Relaxed structures: amorphous Si45Ta45La10 oxynitride with 34% N

A learned potential made each cell by melting and quenching, and set its density. DFT then relaxed only the atoms.

A cell of the glass (La3N17O33Si12Ta12), relaxed in r2SCAN:
77
Lattice="10.3084 0 0 0 10.3084 0 0 0 10.3084" pbc="T T T"
Si 2.374 1.048 0.134
Si 7.413 0.722 0.341
O 0.513 5.542 0.539
O 6.038 10.221 0.624
O 8.696 7.861 0.693
Si 2.141 5.441 0.873
La 10.16 3.29 0.99
N 1.013 1.261 1.141
O 3.578 0.57 1.153
Ta 0.311 7.545 1.338
N 2.288 7.006 1.503
Ta 6.58 4.795 1.552
O 8.127 1.065 1.774
O 8.04 3.819 1.83
O 5.197 3.535 1.929
N 2.356 4.237 2.076
O 0.9 9.048 2.298
Ta 4.925 10.124 2.276
O 4.498 5.83 2.491
Si 3.923 4.233 2.724
O 4.202 8.473 2.745
O 7.156 6.167 2.761
Si 3.359 7.044 2.827
Ta 0.732 0.558 2.937
O 9.769 6.657 2.935
N 6.698 9.704 3.339
Si 7.953 0.562 3.352
O 10.159 2.632 3.392
O 4.684 1.091 3.588
O 9.396 10.262 3.726
Si 8.442 6.214 3.773
N 2.009 1.079 4.217
N 2.69 6.697 4.338
N 3.934 3.81 4.381
O 8.768 4.667 4.377
N 7.824 1.87 4.534
Si 9.072 3.041 4.545
La 1.576 4.614 4.845
Ta 6.551 8.64 5.005
Ta 3.557 1.633 5.106
N 7.933 7.158 5.132
N 4.889 8.079 5.806
O 5.607 2.327 5.87
Si 6.99 1.414 6.007
O 9.927 3.085 6.001
Ta 4.91 4.204 6.138
Ta 3.154 7.385 6.121
N 6.819 10.036 6.199
O 1.645 8.558 6.289
O 3.811 0.338 6.38
O 6.514 5.083 6.358
O 10.201 6.088 6.401
O 2.988 2.962 6.555
O 3.422 5.47 6.751
Ta 8.509 6.272 6.891
N 7.706 1.865 7.488
Si 9.908 3.536 7.616
O 10.13 10.251 7.563
O 1.08 4.14 7.919
N 8.547 4.517 7.95
La 4.829 9.625 8.041
N 4.991 3.632 8.138
O 3.187 8.016 8.104
Si 9.005 0.907 8.22
Ta 1.429 9.156 8.171
O 8.362 7.628 8.25
Ta 2.965 3.838 8.436
Ta 6.889 3.498 8.598
O 9.865 2.272 8.729
N 2.509 0.091 9.055
Si 8.996 8.509 9.537
N 8.367 10.191 9.488
N 0.4 8.324 9.629
O 2.658 2.551 9.732
O 2.959 5.196 9.769
O 7.102 2.217 10.026
O 6.677 4.929 9.996

A cell of the glass (La3N17O33Si12Ta12), relaxed in r2SCAN:
77
Lattice="10.3084 0 0 0 10.3084 0 0 0 10.3084" pbc="T T T"
O 5.031 5.284 0.191
O 6.745 8.471 0.178
Si 8.348 8.621 0.387
O 8.576 4.712 0.649
O 3.895 8.152 0.568
Ta 6.056 1.514 0.741
N 1.772 9.565 0.779
Ta 0.144 0.274 0.86
O 1.255 3.493 1.049
O 5.018 2.978 1.314
Si 5.104 4.574 1.663
Si 2.709 8.529 1.71
N 8.884 9.552 1.679
Ta 5.428 8.926 1.796
O 7.678 2.54 1.946
N 6.432 0.238 2.127
Si 7.962 4.164 2.128
O 2.087 7.169 2.312
N 10.115 1.414 2.428
O 3.672 4.94 2.397
N 6.494 4.944 2.565
Ta 0.657 3.181 2.739
O 3.7 9.237 2.77
Ta 8.267 0.66 3.042
N 6.031 7.689 2.983
N 9.354 4.377 3.188
Si 2.751 5.986 3.215
O 1.417 5.255 3.861
O 1.892 2.717 4.024
Ta 6.116 6.317 4.326
O 6.984 1.397 4.402
O 3.735 6.484 4.403
N 8.875 9.892 4.517
Ta 9.8 5.739 4.641
O 8.033 6.329 4.584
O 0.201 7.494 5.045
O 5.723 4.598 5.3
O 4.57 10.064 5.428
Ta 5.836 0.984 5.81
La 2.802 3.882 5.811
O 5.786 7.332 5.903
Ta 9.862 9.226 5.886
O 1.403 10.067 5.879
La 3.229 8.259 6.009
O 9.618 4.714 6.205
O 4.846 2.53 6.494
Si 5.821 3.879 6.766
O 2.031 5.812 6.836
N 7.375 3.136 7.034
N 6.895 0.261 7.202
N 9.817 0.524 7.25
Si 1.196 0.86 7.183
O 8.834 8.199 7.329
N 1.561 2.514 7.353
Si 8.691 4.131 7.432
N 5.156 4.953 7.871
Ta 8.177 1.385 7.979
La 6.385 7.31 8.095
O 2.297 0.193 8.242
O 4.333 8.579 8.15
Si 1.624 6.309 8.343
N 1.097 7.919 8.269
O 9.47 3.091 8.395
O 8.235 5.389 8.387
Si 9.829 8.205 8.668
O 3.061 6.251 9.142
Ta 1.19 3.243 9.158
Si 4.095 4.984 9.182
N 0.517 5.185 9.155
O 3.064 3.711 9.288
Ta 3.398 9.579 9.461
O 9.295 9.578 9.556
O 7.472 1.447 9.76
Si 9.233 5.567 9.756
O 0.494 1.566 9.861
N 9.096 7.252 9.96
N 4.68 0.432 10.209

A cell of the glass (La3N18O36Si13Ta13), relaxed in r2SCAN:
83
Lattice="10.5624 0 0 0 10.5624 0 0 0 10.5624" pbc="T T T"
Ta 4.608 8.442 0.332
O 7.533 2.844 0.355
O 1.438 0.36 0.507
N 4.831 2.371 0.785
O 8.279 5.197 0.937
Ta 10.001 6.367 0.945
O 10.464 8.079 1.009
O 9.721 1.502 1.137
O 0.982 5.456 1.245
O 3.024 8.345 1.166
Si 0.61 1.017 1.731
Ta 6.765 4.22 1.7
O 5.727 7.767 1.698
La 2.871 4.366 2.159
O 5.278 5.201 2.326
Si 5.025 1.841 2.364
O 1.501 2.187 2.425
O 5.221 0.27 2.691
O 0.232 10.401 2.746
O 9.58 6.481 2.891
O 6.449 2.593 2.993
La 1.496 8.466 3.059
O 3.907 2.499 3.322
N 7.708 4.66 3.486
Ta 5.278 6.973 3.503
N 3.568 6.422 3.874
Si 9.101 5.502 4.105
O 5.129 8.772 4.197
Si 4.603 10.312 4.158
N 2.906 10.496 4.153
La 9.054 0.178 4.369
Ta 2.233 1.717 4.393
Si 7.158 3.325 4.434
O 10.185 4.311 4.362
O 2.307 4.049 4.547
O 10.283 8.85 4.837
N 0.411 1.621 4.927
O 6.312 6.375 5.006
N 8.393 2.417 5.061
N 1.262 6.755 5.052
O 5.355 0.731 5.259
Si 9.992 2.961 5.271
Ta 2.635 5.603 5.496
N 5.951 3.745 5.638
N 9.075 6.432 5.644
Si 10.446 7.469 5.621
O 3.192 2.068 6.101
Si 6.024 5.37 6.28
O 7.838 10.236 6.37
Ta 4.976 2.187 6.568
O 10.481 3.41 6.777
N 4.567 6.008 6.947
O 5.343 8.785 7.21
O 0.025 7.795 7.287
O 2.156 5.159 7.379
O 2.767 8.009 7.36
N 7.112 5.439 7.698
Ta 8.584 6.76 7.67
Si 4.348 7.604 7.679
Ta 6.818 9.94 7.787
N 5.644 0.959 7.998
Si 1.386 8.048 8.231
Si 10.394 2.972 8.308
N 4.647 3.236 8.328
O 7.749 8.257 8.303
N 8.747 3.097 8.758
Si 1.755 5.214 8.934
O 1.261 9.492 8.901
N 0.016 1.408 8.983
Ta 4.715 5.088 9.036
O 2.772 1.153 9.062
O 0.707 4.03 9.207
N 9.212 6.052 9.343
O 1.339 6.773 9.253
N 4.541 7.233 9.334
O 7.811 0.126 9.413
Si 1.347 0.459 9.459
Ta 7.84 4.634 9.524
Ta 4.545 1.556 9.572
Ta 8.76 1.582 10.046
O 3.028 4.896 9.951
O 4.892 10.193 10.239
N 6.033 4.892 10.345

A cell of the glass (La3N18O34Si12Ta13), relaxed in r2SCAN:
80
Lattice="10.434 0 0 0 10.434 0 0 0 10.434" pbc="T T T"
Si 4.894 3.987 0.229
Ta 4.755 7.351 0.307
N 6.499 3.422 0.482
Ta 7.3 9.826 0.505
N 1.285 0.837 0.71
O 4.804 5.54 0.805
N 3.644 3.096 0.91
O 0.938 4.319 1.019
N 3.292 8.116 1.086
O 8.99 5.72 1.208
O 6.092 8.321 1.212
O 8.89 3.167 1.52
O 7.17 1.014 1.637
Si 7.328 2.625 1.727
Ta 2.264 3.576 2.067
O 8.113 9.057 2.259
Si 1.229 0.589 2.38
Si 2.886 8.341 2.702
O 10.193 0.166 2.945
Ta 8.683 4.824 2.871
N 2.402 9.97 2.986
O 1.523 2.076 3.098
N 7.062 3.461 3.238
O 2.088 7.004 3.252
Si 9.173 9.441 3.415
O 2.796 4.601 3.537
La 6.408 7.96 3.927
N 10.181 4.829 4.041
N 7.623 5.937 4.049
N 9.745 8.001 4.034
N 3.918 8.397 4.194
O 4.976 5.847 4.295
Si 3.158 9.947 4.55
O 8.161 9.968 4.626
Ta 6.326 4.453 4.717
Ta 3.044 6.227 4.752
O 4.149 0.766 4.873
Ta 9.873 6.548 5.099
O 6.674 1.516 5.242
La 0.701 2.957 5.413
O 1.87 10.015 5.576
Si 8.034 0.753 5.737
O 9.342 1.675 5.722
N 4.829 3.395 5.702
Si 5.153 1.688 5.81
N 1.257 7.059 5.953
O 2.377 4.737 6.115
O 7.485 4.336 6.28
O 3.936 6.674 6.53
N 8.613 6.734 6.742
O 6.103 8.179 6.703
O 10.172 4.715 6.892
Ta 1.296 8.915 7.062
O 9.879 8.972 7.156
N 7.636 10.416 7.226
Si 8.55 5.091 7.292
Si 4.584 7.929 7.316
N 5.087 1.295 7.447
Ta 3.835 3.746 7.433
O 3.529 9.17 7.369
Ta 7.965 8.467 7.566
O 2.625 2.411 7.702
Ta 1.401 5.877 7.7
Si 6.525 0.841 8.247
O 1.223 0.053 8.409
O 1.677 7.618 8.425
O 2.833 5.057 8.543
O 7.391 2.182 8.599
N 5.187 3.957 8.91
N 8.16 4.674 8.912
O 4.812 7.516 8.883
La 3.553 0.563 9.12
Si 6.87 3.579 9.223
O 0.199 5.678 9.214
O 7.767 8.346 9.353
O 10.21 2.745 9.514
N 6.003 0.053 9.688
Ta 0.108 0.921 9.733
O 9.008 0.008 10.265
Ta 9.733 4.522 10.321

A cell of the glass (La3N18O36Si13Ta13), relaxed in r2SCAN:
83
Lattice="10.5624 0 0 0 10.5624 0 0 0 10.5624" pbc="T T T"
Si 2.864 0.579 0.007
O 10.475 0.221 0.105
O 7.235 4.005 0.145
O 1.078 7.854 0.248
Si 5.777 3.364 0.384
O 4.524 4.453 0.532
La 3.709 8.104 0.535
O 2.932 2.081 0.61
N 8.884 8.975 0.725
O 1.372 4.149 1.175
O 8.703 5.889 1.157
Ta 7.707 7.573 1.173
Ta 0.196 9.339 1.322
N 2.382 10.113 1.288
O 5.854 8.258 1.364
O 5.909 2.577 1.778
O 6.18 0.019 2.406
La 10.286 4.815 2.718
O 10.482 7.887 2.794
Si 5.616 1.463 2.879
N 0.393 10.373 3.006
Ta 2.204 0.703 3.072
N 7.578 7.706 3.125
O 4.041 1.369 3.162
O 8.836 3.17 3.42
Ta 6.095 8.981 3.433
O 4.486 7.865 3.544
O 1.542 2.406 3.779
O 2.017 7.291 4.074
O 6.515 1.879 4.214
Ta 0.817 8.828 4.227
O 8.867 5.845 4.362
Si 7.985 2.553 4.589
N 2.46 10.084 4.569
Si 3.513 7.223 4.675
O 7.685 9.55 4.715
O 3.885 5.643 4.852
Ta 8.402 7.64 4.943
N 5.256 10.07 4.99
N 0.465 4.469 5.172
Si 1.349 3.051 5.265
O 7.507 3.843 5.639
N 8.615 1.405 5.666
O 6.773 7.272 5.718
N 10.194 8.57 5.699
Si 3.741 9.917 5.767
Ta 6.791 0.294 6
O 2.856 3.372 5.967
Ta 9.38 4.895 6.038
Si 3.718 4.754 6.2
N 3.524 8.16 6.168
N 0.825 1.837 6.419
O 5.163 4.349 6.75
Si 9.702 1.86 6.899
N 9.251 6.54 6.928
N 3.65 0.49 7.056
Si 6.568 3.596 7.052
N 6.332 1.919 7.236
O 9.515 3.443 7.304
O 3.069 5.766 7.266
Si 10.202 7.923 7.336
Si 2.853 7.366 7.581
N 6.405 9.867 7.561
Ta 2.319 1.664 7.683
La 6.155 7.476 7.842
O 7.288 4.616 8.119
N 1.198 7.509 8.06
O 9.49 1.063 8.272
N 9.293 8.844 8.406
Ta 5.719 0.728 8.77
O 2.606 3.248 8.763
O 3.892 7.774 8.785
O 1.919 0.67 9.217
Ta 9.001 10.258 9.547
O 10.168 5.812 9.569
Si 0.955 6.716 9.615
O 5.369 2.452 9.686
Ta 8.24 5.337 9.77
O 7.194 0.378 9.873
N 7.19 6.837 9.857
O 2.303 5.833 9.952
O 4.282 10.509 9.994
Ta 2.735 3.96 10.546

A cell of the glass (La2N19O35Si14Ta13), relaxed in r2SCAN:
83
Lattice="10.5364 0 0 0 10.5364 0 0 0 10.5364" pbc="T T T"
O 10.369 3.5 0.086
Si 6.64 7.223 0.078
N 8.154 1.889 0.4
O 3.988 10.289 0.572
O 4.724 3.63 0.816
O 1.701 7.833 0.799
O 8.029 7.614 0.855
N 5.553 6.247 0.998
O 2.096 4.765 1.209
O 6.129 0.605 1.907
Ta 0.411 3.415 1.909
N 1.36 9.927 1.984
Si 4.821 10.197 1.974
Ta 7.962 1.11 2.055
Ta 3.414 3.875 2.123
O 5.29 8.676 2.157
O 8.649 9.849 2.16
N 2.089 2.37 2.26
Si 1.229 8.213 2.343
Si 8.581 8.224 2.278
O 9.844 2.114 2.448
N 10.129 7.638 2.723
Si 2.069 0.689 2.842
O 0.077 4.936 2.994
Ta 5.768 6.914 2.972
N 3.733 0.347 3.137
O 7.485 7.683 3.385
N 3.78 5.208 3.596
N 1.811 7.184 3.647
O 7.587 2.123 3.691
O 4.706 2.83 3.817
O 6.346 5.129 3.758
Si 0.238 6.392 3.758
O 1.149 0.849 4.166
Si 4.492 1.224 4.389
N 4.702 7.524 4.45
Si 5.087 4.381 4.453
Si 3.235 6.653 4.521
N 5.858 0.471 4.97
Si 7.205 1.475 5.121
O 10.274 6.009 5.281
N 2.324 3.772 5.426
Ta 1.211 2.217 5.473
O 3.377 1.318 5.595
O 8.425 0.56 5.687
N 10.014 2.999 5.856
La 5.832 8.939 6.14
N 5.066 4.394 6.165
N 2.922 6.438 6.225
O 6.982 2.54 6.318
O 2.951 9.295 6.477
O 10.246 9.507 6.48
Ta 9.95 4.708 6.657
Ta 3.098 4.431 6.95
Si 6.512 3.909 7.012
N 7.938 4.906 7.025
Ta 9.649 0.822 7.124
N 1.097 1.116 7.063
Si 2.595 7.867 7.15
N 7.885 7.856 7.321
Ta 3.08 0.756 7.439
O 1.071 4.688 7.731
O 1.108 7.676 7.806
O 3.292 2.599 7.887
Ta 9.659 8.48 7.881
Si 7.91 6.302 8.037
N 4.809 10.486 8.053
O 9.402 2.278 8.449
O 9.559 6.275 8.431
O 3.585 7.855 8.532
O 8.956 10.223 8.46
O 6.019 3.721 8.576
O 3.662 5.194 9.061
O 2.369 10.196 9.155
N 6.82 6.117 9.33
Ta 4.375 9.359 9.455
La 1.212 6.092 9.685
O 10.372 8.643 9.828
Ta 5.28 4.858 9.924
O 6.012 8.595 9.967
Si 9.535 2.124 10.055
O 0.151 0.918 10.347
Ta 1.072 9.836 10.516
